Relaxed point defects in BiAlS3 (Ama2)

Each is one defect in a periodic cell, named by the atoms that it adds and removes. Nearby atoms may have rearranged, and its site needn't be the most stable one. Unless it was free, the lattice is the bulk crystal's, which may come from another functional.

One interstitial H atom (Al10Bi10HS30, charge +1), loosely relaxed in r2SCAN+rVV10:
51
Lattice="7.7432 0 -6.2193 3.8716 10.6615 3.1097 3.8716 0 12.4387" pbc="T T T"
Al 6.782 2.406 -2.774
S 4.839 1.498 -1.852
S 8.725 1.535 -1.835
S 6.758 4.46 -1.848
S 8.708 8.649 -1.718
Bi 4.823 3.434 0.007
Bi 8.713 3.494 0.005
Al 8.713 8.389 0.537
S 2.905 1.952 1.277
S 6.8 1.994 1.277
S 4.858 6.202 1.298
S 8.699 6.273 1.266
S 6.733 9.219 1.359
S 10.686 9.211 1.358
Bi 2.988 7.045 2.997
Bi 10.65 7.14 3.128
Bi 6.795 7.209 3.197
Al 2.924 2.412 3.446
Al 6.786 2.436 3.45
Al 10.652 2.428 3.435
S 4.861 1.514 4.369
S 8.72 1.506 4.366
S 2.942 4.468 4.378
S 6.807 4.479 4.408
S 10.65 4.465 4.398
S 4.792 8.624 4.409
S 8.717 8.687 4.414
S 12.562 8.695 4.399
Bi 8.725 3.434 6.229
Bi 4.852 3.479 6.221
Al 4.821 8.238 6.589
Al 12.583 8.242 6.564
Al 8.701 8.29 6.588
S 12.586 6.162 7.449
S 6.782 1.946 7.494
S 10.645 1.922 7.503
S 2.894 2.001 7.481
S 4.831 6.19 7.535
S 8.704 6.204 7.509
S 10.657 9.142 7.506
S 6.758 9.156 7.506
Bi 10.557 7.037 9.213
Bi 6.727 7.214 9.391
Al 6.772 2.412 9.662
H 12.621 9.994 10.543
S 4.832 1.495 10.562
S 6.768 4.453 10.616
S 8.746 8.628 10.61
Bi 4.839 3.443 12.42
Al 8.725 8.277 12.793
S 6.77 9.138 13.712

One interstitial H atom (Al10Bi10HS30, charge -1), relaxed in r2SCAN+rVV10:
51
Lattice="7.7432 0 -6.2193 3.8716 10.6615 3.1097 3.8716 0 12.4387" pbc="T T T"
H 8.333 3.562 -3.769
Bi 10.629 7.144 -3.114
Al 7.048 2.64 -2.976
S 4.894 1.656 -1.97
S 8.699 1.491 -1.788
S 8.714 8.644 -1.776
S 6.717 4.549 -1.725
Bi 4.781 3.475 -0.072
Bi 8.681 3.477 0.041
Al 8.724 8.229 0.398
S 2.912 1.811 1.317
S 6.755 2.001 1.285
S 10.635 2.043 1.321
S 4.842 6.216 1.31
S 8.715 6.172 1.328
S 10.652 9.12 1.319
S 6.798 9.159 1.315
Bi 6.761 7.169 3.15
Bi 10.647 7.104 3.171
Al 2.854 2.393 3.462
Al 6.757 2.436 3.45
Al 10.692 2.458 3.507
S 8.698 1.529 4.347
S 4.833 1.527 4.38
S 2.875 4.466 4.362
S 6.782 4.481 4.412
S 4.833 8.628 4.446
S 8.723 8.617 4.438
S 12.586 8.64 4.416
S 10.653 4.481 4.477
Bi 8.706 3.45 6.22
Bi 4.81 3.502 6.219
Bi 12.488 3.254 6.594
Al 4.841 8.217 6.621
Al 8.708 8.218 6.615
Al 12.581 8.277 6.597
S 10.485 1.699 7.442
S 6.712 2.051 7.518
S 8.723 6.163 7.549
S 12.583 6.231 7.51
S 6.776 9.121 7.521
S 10.632 9.166 7.504
S 14.518 9.179 7.524
S 4.852 6.159 7.555
Bi 6.788 7.113 9.398
Bi 10.669 7.165 9.361
Al 6.74 2.482 9.705
S 4.845 1.481 10.564
S 6.683 4.504 10.707
S 8.71 8.646 10.654
Al 8.717 8.277 12.835

One interstitial H atom (Al10Bi10HS30, atomic moments summing to 0.6 μB), loosely relaxed in r2SCAN+rVV10:
51
Lattice="7.7432 0 -6.2193 3.8716 10.6615 3.1097 3.8716 0 12.4387" pbc="T T T"
Bi 10.458 7.103 -3.112
Al 6.793 2.394 -2.795
S 4.857 1.487 -1.867
S 8.741 1.536 -1.857
S 6.781 4.451 -1.875
Bi 4.839 3.5 -0.015
Bi 8.734 3.528 -0.03
Al 8.682 8.479 0.478
S 8.673 6.326 1.138
S 6.798 2.023 1.242
S 2.927 2.004 1.264
S 4.751 6.144 1.345
S 6.663 9.182 1.397
S 10.709 9.182 1.369
Bi 6.716 7.139 3.144
Bi 10.628 7.125 3.092
Al 2.935 2.428 3.436
Al 6.794 2.401 3.425
Al 10.644 2.377 3.412
S 4.859 1.496 4.345
S 8.714 1.472 4.342
S 6.806 4.446 4.383
S 10.649 4.427 4.353
S 2.952 4.478 4.377
S 4.759 8.54 4.431
S 8.691 8.585 4.417
S 12.572 8.61 4.354
Bi 4.853 3.461 6.207
Bi 8.729 3.464 6.19
Al 12.568 8.185 6.518
Al 4.845 8.187 6.608
Al 8.731 8.159 6.589
S 12.576 6.083 7.354
S 2.901 1.989 7.452
S 6.781 1.97 7.47
S 10.675 1.957 7.476
S 4.846 6.134 7.535
S 8.761 6.109 7.545
S 6.803 9.082 7.503
S 10.666 9.09 7.473
S 14.453 9.109 7.486
Bi 10.797 7.084 9.313
Bi 6.806 7.132 9.37
Al 6.78 2.37 9.648
S 4.832 1.457 10.53
S 6.771 4.42 10.581
S 8.772 8.545 10.652
S 12.572 9.238 10.797
H 12.687 10.582 11.142
Bi 4.849 3.441 12.379
Al 8.667 8.205 12.832

One interstitial Cu atom (Al10Bi10CuS30, charge +1), relaxed in r2SCAN+rVV10:
51
Lattice="7.7432 0 -6.2193 3.8716 10.6615 3.1097 3.8716 0 12.4387" pbc="T T T"
Bi 10.597 7.066 -3.119
Al 6.79 2.259 -2.716
S 6.766 4.374 -1.923
Cu 10.557 10.167 -1.875
S 4.822 1.453 -1.776
S 8.771 1.485 -1.779
S 8.736 8.781 -1.746
Bi 4.863 3.463 0.013
Bi 8.722 3.511 -0.011
Al 8.668 8.321 0.432
S 2.958 1.959 1.307
S 6.825 2.04 1.311
S 4.78 6.182 1.332
S 6.697 9.183 1.325
S 8.587 6.248 1.35
S 10.596 9.185 1.384
Bi 6.72 7.224 3.16
Bi 10.594 7.153 3.181
Al 2.949 2.402 3.48
Al 6.817 2.454 3.49
Al 10.661 2.451 3.474
S 4.894 1.536 4.41
S 8.74 1.503 4.396
S 2.96 4.469 4.389
S 8.661 8.655 4.45
S 12.528 8.654 4.435
S 6.898 4.487 4.49
S 10.686 4.475 4.457
S 4.689 8.798 4.463
Bi 8.74 3.422 6.263
Bi 4.861 3.502 6.264
Al 8.667 8.233 6.626
Al 12.529 8.233 6.609
Al 4.768 8.301 6.634
S 6.78 1.981 7.533
S 2.909 2.052 7.517
S 4.762 6.223 7.515
S 12.556 6.172 7.546
S 10.605 9.139 7.548
S 14.462 9.137 7.536
S 10.664 1.718 7.551
S 8.716 6.187 7.603
S 6.74 9.136 7.555
Bi 6.698 7.173 9.389
Bi 10.578 7.158 9.358
Al 6.779 2.376 9.714
S 4.826 1.474 10.608
S 6.726 4.418 10.692
S 8.652 8.64 10.652
Bi 4.872 3.397 12.473
Al 8.657 8.242 12.829

One interstitial Cu atom (Al10Bi10CuS30, charge +3), relaxed in r2SCAN+rVV10:
51
Lattice="7.7432 0 -6.2193 3.8716 10.6615 3.1097 3.8716 0 12.4387" pbc="T T T"
Al 6.742 2.253 -2.678
S 6.732 4.372 -1.894
S 4.788 1.418 -1.771
S 8.729 1.455 -1.785
S 8.946 8.789 -1.753
Cu 10.745 10.167 -1.83
Bi 4.843 3.408 0.031
Bi 8.681 3.454 0.011
Al 8.754 8.319 0.439
S 2.9 1.909 1.299
S 6.793 1.968 1.295
S 4.875 6.144 1.285
S 8.654 6.223 1.336
S 6.754 9.156 1.278
S 10.663 9.166 1.409
Bi 2.922 6.906 2.987
Bi 6.825 7.174 3.089
Bi 10.66 7.107 3.188
Al 2.911 2.361 3.477
Al 6.781 2.391 3.477
Al 10.632 2.417 3.462
S 4.853 1.478 4.394
S 8.719 1.489 4.403
S 2.921 4.43 4.397
S 8.724 8.599 4.441
S 12.592 8.592 4.412
S 6.842 4.451 4.457
S 10.694 4.452 4.461
S 4.703 8.714 4.462
Bi 4.818 3.435 6.25
Bi 8.668 3.472 6.191
Al 8.741 8.21 6.628
Al 12.587 8.177 6.59
Al 4.811 8.238 6.658
S 2.883 2.003 7.504
S 6.774 1.993 7.524
S 4.794 6.145 7.516
S 12.578 6.096 7.529
S 6.786 9.074 7.537
S 10.685 9.13 7.525
S 10.561 1.685 7.57
S 8.847 6.173 7.655
Bi 6.747 7.105 9.377
Bi 10.639 7.194 9.355
Al 6.747 2.341 9.719
S 4.788 1.413 10.592
S 8.688 8.611 10.605
S 6.656 4.368 10.756
Bi 4.842 3.31 12.456
Al 8.712 8.219 12.789
S 6.766 9.072 13.738

One interstitial Cu atom (Al10Bi10CuS30, charge -1), loosely relaxed in r2SCAN+rVV10:
51
Lattice="7.7432 0 -6.2193 3.8716 10.6615 3.1097 3.8716 0 12.4387" pbc="T T T"
Al 6.793 2.129 -2.631
S 6.756 4.3 -1.977
S 8.704 8.711 -1.905
S 4.747 1.456 -1.703
S 8.846 1.476 -1.704
Cu 10.643 9.91 -1.252
Bi 8.745 3.577 -0.089
Bi 4.74 3.409 0.076
Al 8.622 8.382 0.283
S 10.614 9.327 1.075
S 4.8 6.213 1.224
S 8.633 6.306 1.151
S 6.68 9.238 1.179
S 6.863 2.079 1.276
S 2.982 1.847 1.38
Bi 2.877 7.053 3.007
Bi 6.751 7.135 3.021
Bi 10.579 7.186 3.029
Al 6.878 2.572 3.435
Al 10.692 2.645 3.398
Al 3.024 2.373 3.502
S 8.825 1.641 4.304
S 3.005 4.472 4.343
S 6.862 4.637 4.305
S 10.714 4.751 4.266
S 4.805 8.671 4.35
S 5.014 1.574 4.419
S 8.657 8.627 4.391
S 12.532 8.587 4.377
Bi 5.062 3.544 6.241
Bi 9.109 3.498 6.228
Bi 12.244 3.323 6.346
Al 12.533 8.203 6.549
Al 4.845 8.307 6.539
Al 8.681 8.227 6.56
S 4.756 6.247 7.423
S 2.996 2.213 7.454
S 8.7 6.174 7.515
S 12.543 6.156 7.504
S 6.772 9.14 7.487
S 10.62 9.111 7.492
S 14.455 9.131 7.453
S 6.866 2.057 7.591
S 10.666 1.403 7.731
Bi 6.703 7.068 9.329
Bi 10.585 7.078 9.285
Al 6.76 2.487 9.741
S 8.634 8.599 10.549
S 4.761 1.585 10.569
S 6.745 4.513 10.703
Al 8.653 8.276 12.732

One interstitial Cu atom (Al10Bi10CuS30, charge -3), loosely relaxed in r2SCAN+rVV10:
51
Lattice="7.7432 0 -6.2193 3.8716 10.6615 3.1097 3.8716 0 12.4387" pbc="T T T"
Bi 10.62 7.147 -3.014
Al 6.784 2.247 -2.739
S 6.809 4.375 -1.963
S 4.893 1.32 -1.864
S 8.754 1.478 -1.804
S 8.851 8.976 -1.735
Cu 10.756 10.099 -1.71
Bi 4.824 3.598 -0.016
Bi 8.715 3.606 0.015
Al 8.661 8.333 0.408
S 6.743 9.236 1.136
S 10.606 2 1.244
S 8.618 6.209 1.194
S 2.96 2.143 1.309
S 6.775 2.118 1.331
S 4.731 5.946 1.333
S 10.678 9.031 1.354
Bi 10.439 7.062 3.107
Al 10.613 2.256 3.427
Al 2.928 2.394 3.503
Al 6.759 2.42 3.507
Bi 5.787 7.559 3.987
S 10.587 4.306 4.327
S 12.565 8.627 4.298
S 8.675 1.4 4.376
S 4.846 1.484 4.401
S 2.972 4.447 4.443
S 6.821 4.46 4.457
S 8.601 8.468 4.526
S 5.14 9.922 4.995
Bi 8.696 3.407 6.234
Bi 4.88 3.566 6.286
Al 12.628 8.13 6.435
Al 4.938 8.204 6.557
Al 8.797 8.099 6.658
S 12.4 6.007 7.071
S 10.626 1.838 7.509
S 6.758 1.858 7.463
S 10.764 9.047 7.489
S 4.83 6.096 7.673
S 8.859 6.056 7.678
S 6.906 8.974 7.674
Bi 10.919 6.998 9.234
Bi 6.78 7.043 9.46
Al 6.799 2.075 9.667
S 4.776 1.296 10.524
S 6.722 4.195 10.504
S 8.895 8.281 10.662
Bi 4.807 3.412 12.315
Al 8.871 8.008 12.883
S 6.824 8.966 13.597

One interstitial Cu atom (Al10Bi10CuS30, charge -2, atomic moments summing to 0.6 μB), loosely relaxed in r2SCAN+rVV10:
51
Lattice="7.7432 0 -6.2193 3.8716 10.6615 3.1097 3.8716 0 12.4387" pbc="T T T"
Bi 10.626 6.995 -3.055
Al 6.779 2.257 -2.758
S 4.865 1.33 -1.908
S 6.793 4.367 -1.939
S 8.73 1.455 -1.809
S 8.947 8.808 -1.675
Cu 10.72 10.183 -1.701
Bi 4.817 3.511 -0.025
Bi 8.7 3.566 0.047
Al 8.683 8.257 0.489
S 6.734 9.12 1.238
S 6.765 2.035 1.3
S 2.918 2.071 1.293
S 4.794 5.908 1.334
S 8.709 6.157 1.326
S 10.593 9.163 1.516
Bi 10.508 7.116 3.188
Al 10.634 2.227 3.389
Al 2.896 2.365 3.482
Al 6.763 2.374 3.477
Bi 5.84 7.475 3.837
S 10.612 4.287 4.268
S 12.602 8.761 4.321
S 8.692 1.386 4.355
S 4.834 1.494 4.411
S 6.819 4.418 4.422
S 2.946 4.402 4.456
S 8.59 8.448 4.537
S 5.103 9.754 4.962
Bi 8.704 3.406 6.184
Bi 4.878 3.535 6.247
Al 12.619 8.204 6.451
Al 8.8 8.155 6.685
Al 4.887 8.495 6.799
S 12.321 6.05 6.979
S 6.785 1.861 7.415
S 2.868 1.959 7.421
S 4.861 6.314 7.448
S 10.636 1.836 7.488
S 10.754 9.099 7.533
S 8.803 6.1 7.673
S 6.953 9.109 7.752
Bi 10.891 6.982 9.212
Bi 6.767 7.111 9.452
Al 6.794 2.133 9.617
S 4.81 1.301 10.503
S 6.735 4.238 10.481
S 8.888 8.292 10.676
Bi 4.814 3.426 12.272
Al 8.834 7.984 12.885
S 6.827 8.944 13.673

One interstitial Cu atom (Al10Bi10CuS30, atomic moments summing to 0.6 μB), relaxed in r2SCAN+rVV10:
51
Lattice="7.7432 0 -6.2193 3.8716 10.6615 3.1097 3.8716 0 12.4387" pbc="T T T"
Bi 10.603 7.096 -3.153
Al 6.769 2.167 -2.632
S 6.729 4.323 -1.921
S 8.685 8.723 -1.835
S 4.752 1.449 -1.694
S 8.797 1.48 -1.696
Cu 10.586 10.004 -1.22
Bi 8.71 3.546 -0.012
Bi 4.787 3.462 0.056
Al 8.631 8.329 0.348
S 10.597 9.307 1.116
S 6.818 2.076 1.339
S 4.79 6.19 1.298
S 8.626 6.265 1.257
S 6.684 9.188 1.261
S 2.909 1.953 1.362
Bi 6.748 7.168 3.105
Bi 10.585 7.151 3.114
Al 2.954 2.404 3.523
Al 6.841 2.516 3.509
Al 10.661 2.561 3.462
S 4.927 1.564 4.43
S 8.778 1.557 4.378
S 2.965 4.482 4.406
S 10.685 4.626 4.393
S 8.661 8.634 4.423
S 12.524 8.62 4.408
S 4.775 8.739 4.396
S 6.918 4.554 4.471
Bi 8.908 3.415 6.306
Bi 12.432 3.366 6.322
Bi 4.946 3.543 6.265
Al 8.674 8.207 6.591
Al 12.532 8.204 6.579
Al 4.814 8.305 6.575
S 2.936 2.144 7.513
S 4.751 6.245 7.47
S 12.556 6.151 7.533
S 6.761 9.133 7.521
S 10.609 9.102 7.516
S 14.46 9.126 7.485
S 6.815 2.027 7.591
S 8.688 6.157 7.556
S 10.649 1.519 7.69
Bi 10.581 7.089 9.316
Bi 6.702 7.126 9.36
Al 6.749 2.426 9.763
S 4.771 1.523 10.613
S 8.65 8.604 10.601
S 6.694 4.462 10.734
Al 8.654 8.241 12.781

One interstitial Cu atom (Al10Bi10CuS30, charge +2, atomic moments summing to 0.8 μB), loosely relaxed in r2SCAN+rVV10:
51
Lattice="7.7432 0 -6.2193 3.8716 10.6615 3.1097 3.8716 0 12.4387" pbc="T T T"
Al 6.779 2.269 -2.673
S 6.752 4.388 -1.913
Cu 10.617 10.192 -1.854
S 4.81 1.446 -1.772
S 8.768 1.485 -1.777
S 8.836 8.796 -1.724
Bi 4.863 3.434 0.03
Bi 8.714 3.496 0
Al 8.69 8.354 0.469
S 2.943 1.939 1.3
S 6.824 2.014 1.308
S 4.808 6.18 1.297
S 6.695 9.197 1.314
S 8.58 6.267 1.366
S 10.601 9.215 1.426
Bi 2.854 6.948 3.006
Bi 6.755 7.214 3.117
Bi 10.607 7.161 3.21
Al 2.948 2.392 3.472
Al 6.812 2.441 3.486
Al 10.659 2.445 3.459
S 4.89 1.525 4.405
S 8.742 1.512 4.4
S 2.962 4.455 4.39
S 10.696 4.475 4.445
S 12.529 8.677 4.434
S 6.887 4.491 4.471
S 8.65 8.654 4.459
S 4.629 8.772 4.489
Bi 8.703 3.482 6.201
Bi 4.854 3.474 6.274
Al 8.673 8.248 6.639
Al 12.534 8.244 6.605
Al 4.748 8.296 6.679
S 2.906 2.029 7.504
S 6.804 1.996 7.529
S 4.75 6.211 7.531
S 12.527 6.16 7.51
S 14.466 9.127 7.544
S 10.617 9.16 7.545
S 10.626 1.724 7.579
S 8.74 6.201 7.636
S 6.733 9.135 7.55
Bi 10.56 7.174 9.34
Bi 6.683 7.185 9.4
Al 6.774 2.375 9.713
S 4.818 1.464 10.599
S 8.653 8.657 10.635
S 6.716 4.413 10.716
Bi 4.896 3.405 12.433
Al 8.658 8.256 12.812

One interstitial P atom (Al10Bi10PS30, charge -3), loosely relaxed in r2SCAN+rVV10:
51
Lattice="7.7432 0 -6.2193 3.8716 10.6615 3.1097 3.8716 0 12.4387" pbc="T T T"
Al 6.766 2.241 -2.779
Bi 10.494 7.422 -2.846
S 6.579 4.33 -2.009
S 8.689 1.392 -1.907
S 4.792 1.394 -1.837
P 8.78 6.567 -0.907
Bi 8.688 3.986 -0.227
Bi 4.856 3.405 0.049
Al 8.692 8.631 0.001
S 2.963 1.791 1.246
S 4.803 6.122 1.236
S 6.78 9.045 1.246
S 6.83 2.149 1.313
S 10.588 9.077 1.281
S 10.486 2.115 1.353
S 8.675 5.45 2.143
Bi 6.716 6.975 3.061
Bi 10.603 7.059 3.114
Al 2.9 2.18 3.426
Al 6.744 2.438 3.495
Al 10.626 2.478 3.511
S 3.044 4.289 4.145
S 12.654 8.557 4.306
S 4.864 1.394 4.436
S 8.689 1.593 4.426
S 8.668 8.502 4.368
S 4.866 8.752 4.471
S 6.653 4.443 4.552
S 10.748 4.472 4.607
Bi 4.708 3.406 6.233
Bi 8.671 3.546 6.302
Al 12.632 8.256 6.503
Al 4.842 8.247 6.595
Al 8.819 8.17 6.556
S 10.697 9.239 7.249
S 10.606 1.953 7.461
S 4.84 6.159 7.457
S 8.85 6.159 7.55
S 12.656 6.244 7.526
S 6.842 9.062 7.487
S 6.732 2.032 7.564
Bi 6.865 7.089 9.299
Bi 10.927 7.334 9.546
Al 6.749 2.394 9.741
S 12.595 9.467 10.327
S 8.731 8.608 10.619
S 4.814 1.529 10.663
S 6.735 4.441 10.662
Bi 4.876 3.479 12.566
Al 8.66 8.188 12.786
S 6.793 9.265 13.519

One interstitial P atom (Al10Bi10PS30, charge -1), loosely relaxed in r2SCAN+rVV10:
51
Lattice="7.7432 0 -6.2193 3.8716 10.6615 3.1097 3.8716 0 12.4387" pbc="T T T"
Bi 10.616 7.345 -3.058
Al 6.799 2.456 -2.632
S 4.888 1.484 -1.753
S 8.726 1.525 -1.709
S 6.695 4.479 -1.668
S 8.679 8.761 -1.747
Bi 8.72 3.652 0.021
Bi 4.816 3.151 0.334
Al 8.69 8.291 0.417
S 2.929 1.302 1.137
S 8.663 6.231 1.347
S 4.818 6.325 1.263
S 6.771 9.219 1.335
S 6.799 1.794 1.44
S 10.666 2.205 1.429
S 10.633 9.127 1.36
S 2.931 4.037 2.871
Bi 6.673 7.165 3.097
Bi 10.604 7.162 3.242
Al 2.918 1.869 3.299
Al 6.777 2.364 3.564
Al 10.704 2.538 3.606
S 6.813 4.466 4.392
S 12.522 8.696 4.423
S 4.831 1.495 4.536
S 8.766 1.574 4.507
S 8.678 8.604 4.49
S 4.819 8.71 4.492
S 10.802 4.523 4.676
P 2.893 4.964 4.775
Bi 4.814 3.615 6.257
Bi 8.707 3.498 6.362
Al 12.551 8.348 6.615
Al 4.809 8.215 6.651
Al 8.688 8.242 6.668
S 14.485 9.33 7.42
S 12.533 6.307 7.528
S 10.657 2.032 7.629
S 4.843 6.184 7.625
S 8.687 6.206 7.648
S 6.739 9.132 7.564
S 10.602 9.199 7.565
S 6.851 2.017 7.65
Bi 10.659 7.186 9.399
Bi 6.77 7.16 9.485
Al 6.835 2.481 9.797
S 8.698 8.733 10.628
S 4.877 1.56 10.683
S 6.853 4.481 10.816
Bi 4.984 3.378 12.671
Al 8.685 8.373 12.814

One interstitial P atom (Al10Bi10PS30, charge +1), loosely relaxed in r2SCAN+rVV10:
51
Lattice="7.7432 0 -6.2193 3.8716 10.6615 3.1097 3.8716 0 12.4387" pbc="T T T"
P 3.993 0.46 -2.818
Al 6.847 2.286 -2.707
S 6.576 4.37 -1.912
S 8.931 8.6 -1.897
S 8.776 1.487 -1.812
S 5.269 1.23 -1.331
Bi 8.582 3.6 -0.077
Bi 4.666 3.534 -0.007
Al 8.949 8.186 0.273
S 2.771 1.946 1.202
S 5.117 6.344 1.161
S 10.831 9.08 1.245
S 7.011 9.264 1.18
S 10.46 2.148 1.298
S 6.696 2.221 1.321
S 8.855 6.179 1.271
Bi 3.071 7.144 3.003
Bi 10.789 7.146 3.149
Bi 6.923 7.019 3.238
Al 2.817 2.464 3.36
Al 10.341 2.524 3.477
Al 6.642 2.576 3.491
S 2.702 4.556 4.202
S 4.723 1.631 4.319
S 8.482 1.577 4.424
S 5.029 8.54 4.424
S 8.818 8.581 4.442
S 12.702 8.68 4.358
S 10.424 4.53 4.503
S 6.671 4.629 4.488
Bi 12.425 3.43 6.215
Bi 4.581 3.627 6.171
Bi 8.548 3.469 6.369
Al 12.675 8.23 6.522
Al 5.021 8.149 6.606
Al 8.843 8.176 6.619
S 6.384 2.047 7.308
S 12.735 6.163 7.431
S 10.768 9.107 7.505
S 10.449 1.887 7.573
S 5.037 6.132 7.618
S 8.853 6.14 7.584
S 6.919 9.079 7.565
Bi 10.821 7.13 9.332
Bi 6.946 7.159 9.416
Al 6.203 2.186 9.521
S 6.627 4.153 10.511
S 8.906 8.767 10.536
S 4.391 1.442 10.637
Al 8.787 8.384 12.695
S 6.848 9.176 13.639

One interstitial P atom (Al10Bi10PS30, charge +3), relaxed in r2SCAN+rVV10:
51
Lattice="7.7432 0 -6.2193 3.8716 10.6615 3.1097 3.8716 0 12.4387" pbc="T T T"
S 7.202 1.323 -4.509
P 8.199 2.788 -3.347
Bi 10.521 7.173 -3.12
S 6.55 3.863 -2.532
S 9.108 1.595 -1.815
S 4.581 1.163 -1.404
Bi 5.067 3.329 0.14
Bi 8.935 3.568 0.171
Al 8.583 8.163 0.296
S 6.627 9.05 1.199
S 10.492 9.162 1.201
S 4.7 6.082 1.309
S 8.578 6.137 1.314
S 7.097 2.019 1.431
S 3.22 2.084 1.459
Bi 6.605 7.225 3.117
Bi 10.461 7.335 3.146
Al 7.081 2.381 3.633
Al 10.769 2.439 3.557
Al 3.413 2.455 3.649
S 4.675 8.679 4.348
S 10.938 4.565 4.383
S 8.515 8.781 4.383
S 12.432 8.77 4.379
S 7.143 4.516 4.524
S 5.218 1.512 4.627
S 8.955 1.527 4.572
S 3.388 4.519 4.594
Bi 9.051 3.826 6.155
Bi 5.149 3.701 6.356
Al 4.69 8.241 6.529
Al 12.46 8.212 6.531
Al 8.551 8.273 6.544
S 12.422 6.152 7.446
S 3.075 2.201 7.546
S 4.64 6.217 7.523
S 8.5 6.221 7.485
S 10.526 9.087 7.513
S 14.406 9.073 7.456
S 6.614 9.152 7.501
S 7.423 2.039 7.907
Al 9.323 1.941 9.141
Bi 10.475 7.192 9.343
Bi 6.565 7.234 9.358
Al 6.683 2.224 10.012
S 8.563 8.647 10.587
S 12.428 8.654 10.571
S 4.771 1.389 10.751
S 6.873 4.373 10.784
Bi 5.053 3.66 12.501
Al 8.572 8.108 12.749

One interstitial P atom (Al10Bi10PS30, charge -2, atomic moments summing to 0.6 μB), loosely relaxed in r2SCAN+rVV10:
51
Lattice="7.7432 0 -6.2193 3.8716 10.6615 3.1097 3.8716 0 12.4387" pbc="T T T"
Bi 10.591 7.206 -3.078
Al 6.756 2.471 -2.609
S 8.657 8.663 -1.777
S 4.846 1.506 -1.73
S 6.673 4.529 -1.734
S 8.591 1.487 -1.596
Bi 8.614 3.64 0.038
Al 8.686 8.276 0.395
Bi 4.681 3.004 0.491
S 2.915 1.109 1.214
S 4.851 6.246 1.329
S 6.764 9.188 1.318
S 10.61 9.187 1.294
S 10.635 2.28 1.437
S 8.685 6.236 1.356
S 6.78 1.696 1.553
S 2.862 3.704 2.951
Bi 6.709 7.185 3.132
Bi 10.682 7.169 3.174
Al 2.899 1.416 3.456
Al 6.8 2.342 3.646
Al 10.723 2.604 3.615
S 6.835 4.471 4.414
S 4.751 8.721 4.379
S 8.771 8.664 4.377
S 12.548 8.714 4.419
S 8.823 1.61 4.561
S 4.907 1.508 4.705
S 10.837 4.591 4.652
P 2.821 4.821 4.712
Bi 4.811 3.693 6.266
Bi 8.781 3.569 6.391
Al 12.57 8.314 6.595
Al 4.836 8.421 6.569
Al 8.703 8.439 6.575
S 6.762 9.564 7.239
S 14.5 9.252 7.419
S 12.528 6.249 7.481
S 4.933 6.369 7.478
S 8.61 6.38 7.506
S 10.65 9.233 7.529
S 10.651 1.997 7.666
S 6.872 2.169 7.703
Bi 10.628 7.133 9.327
Bi 6.759 7.162 9.482
Al 6.836 2.58 9.86
S 4.882 1.582 10.656
S 8.724 8.666 10.655
S 6.857 4.566 10.916
Bi 5.086 3.323 12.725
Al 8.688 8.285 12.832

One interstitial P atom (Al10Bi10PS30, atomic moments summing to 0.6 μB), loosely relaxed in r2SCAN+rVV10:
51
Lattice="7.7432 0 -6.2193 3.8716 10.6615 3.1097 3.8716 0 12.4387" pbc="T T T"
Bi 10.624 7.406 -3.095
Al 6.803 2.453 -2.614
S 8.68 8.78 -1.775
S 4.873 1.501 -1.742
S 8.728 1.487 -1.695
S 6.76 4.461 -1.602
P 10.59 5.044 -1.319
Bi 4.815 3.301 0.227
Bi 8.707 3.464 0.172
Al 8.696 8.252 0.382
S 2.933 1.423 1.173
S 4.826 6.314 1.249
S 8.671 6.193 1.331
S 10.637 9.104 1.315
S 6.788 9.196 1.306
S 6.785 1.853 1.435
S 10.684 2.042 1.464
S 2.903 4.14 3.048
Bi 6.701 7.17 3.086
Bi 10.614 7.175 3.209
Al 2.919 1.92 3.337
Al 6.772 2.378 3.585
Al 10.689 2.462 3.64
S 12.526 8.728 4.393
S 4.832 1.473 4.538
S 8.735 1.554 4.523
S 6.753 4.462 4.453
S 8.688 8.631 4.45
S 4.845 8.723 4.462
S 10.778 4.489 4.629
Bi 8.727 3.565 6.322
Bi 4.826 3.495 6.361
Al 4.819 8.189 6.616
Al 8.697 8.236 6.625
Al 12.552 8.34 6.577
S 14.499 9.32 7.39
S 12.548 6.306 7.501
S 6.745 9.119 7.529
S 10.606 9.191 7.538
S 6.81 2.064 7.639
S 10.636 2.053 7.645
S 4.856 6.156 7.601
S 8.697 6.207 7.622
Bi 10.671 7.197 9.365
Bi 6.768 7.202 9.458
Al 6.808 2.475 9.813
S 8.715 8.746 10.598
S 4.88 1.53 10.724
S 6.841 4.484 10.809
Bi 4.952 3.379 12.665
Al 8.706 8.354 12.778

One interstitial P atom (Al10Bi10PS30, charge +2, atomic moments summing to 0.6 μB), loosely relaxed in r2SCAN+rVV10:
51
Lattice="7.7432 0 -6.2193 3.8716 10.6615 3.1097 3.8716 0 12.4387" pbc="T T T"
S 7.118 0.938 -4.334
P 8.131 2.536 -3.454
Al 5.396 1.785 -3.248
Bi 10.541 7.182 -3.096
S 6.558 3.72 -2.643
S 9.199 1.594 -1.837
S 4.479 1.176 -1.319
Bi 5.041 3.426 0.06
Bi 8.922 3.579 0.106
Al 8.594 8.211 0.297
S 6.634 9.08 1.178
S 10.51 9.184 1.223
S 4.693 6.12 1.283
S 8.602 6.16 1.262
S 7.091 2.083 1.394
S 3.225 2.254 1.468
Bi 6.628 7.14 3.07
Bi 10.451 7.323 3.158
Al 10.747 2.522 3.507
Al 3.467 2.536 3.646
Al 7.088 2.511 3.581
S 10.879 4.637 4.353
S 4.726 8.61 4.365
S 8.506 8.723 4.42
S 12.432 8.724 4.41
S 8.947 1.596 4.518
S 7.129 4.613 4.458
S 5.264 1.571 4.596
S 3.413 4.579 4.617
Bi 9.203 3.726 6.269
Bi 12.609 3.662 6.319
Bi 5.268 3.78 6.297
Al 4.707 8.248 6.556
Al 8.555 8.225 6.577
Al 12.459 8.198 6.564
S 3.097 2.291 7.504
S 12.418 6.147 7.504
S 4.646 6.224 7.542
S 8.534 6.184 7.54
S 6.635 9.13 7.522
S 14.399 9.088 7.469
S 10.524 9.064 7.551
S 7.404 1.965 7.929
Bi 6.585 7.172 9.372
Bi 10.465 7.168 9.375
Al 6.649 2.284 10.022
S 8.553 8.656 10.583
S 12.452 8.677 10.569
S 4.715 1.444 10.727
S 6.874 4.416 10.755
Al 8.58 8.158 12.748
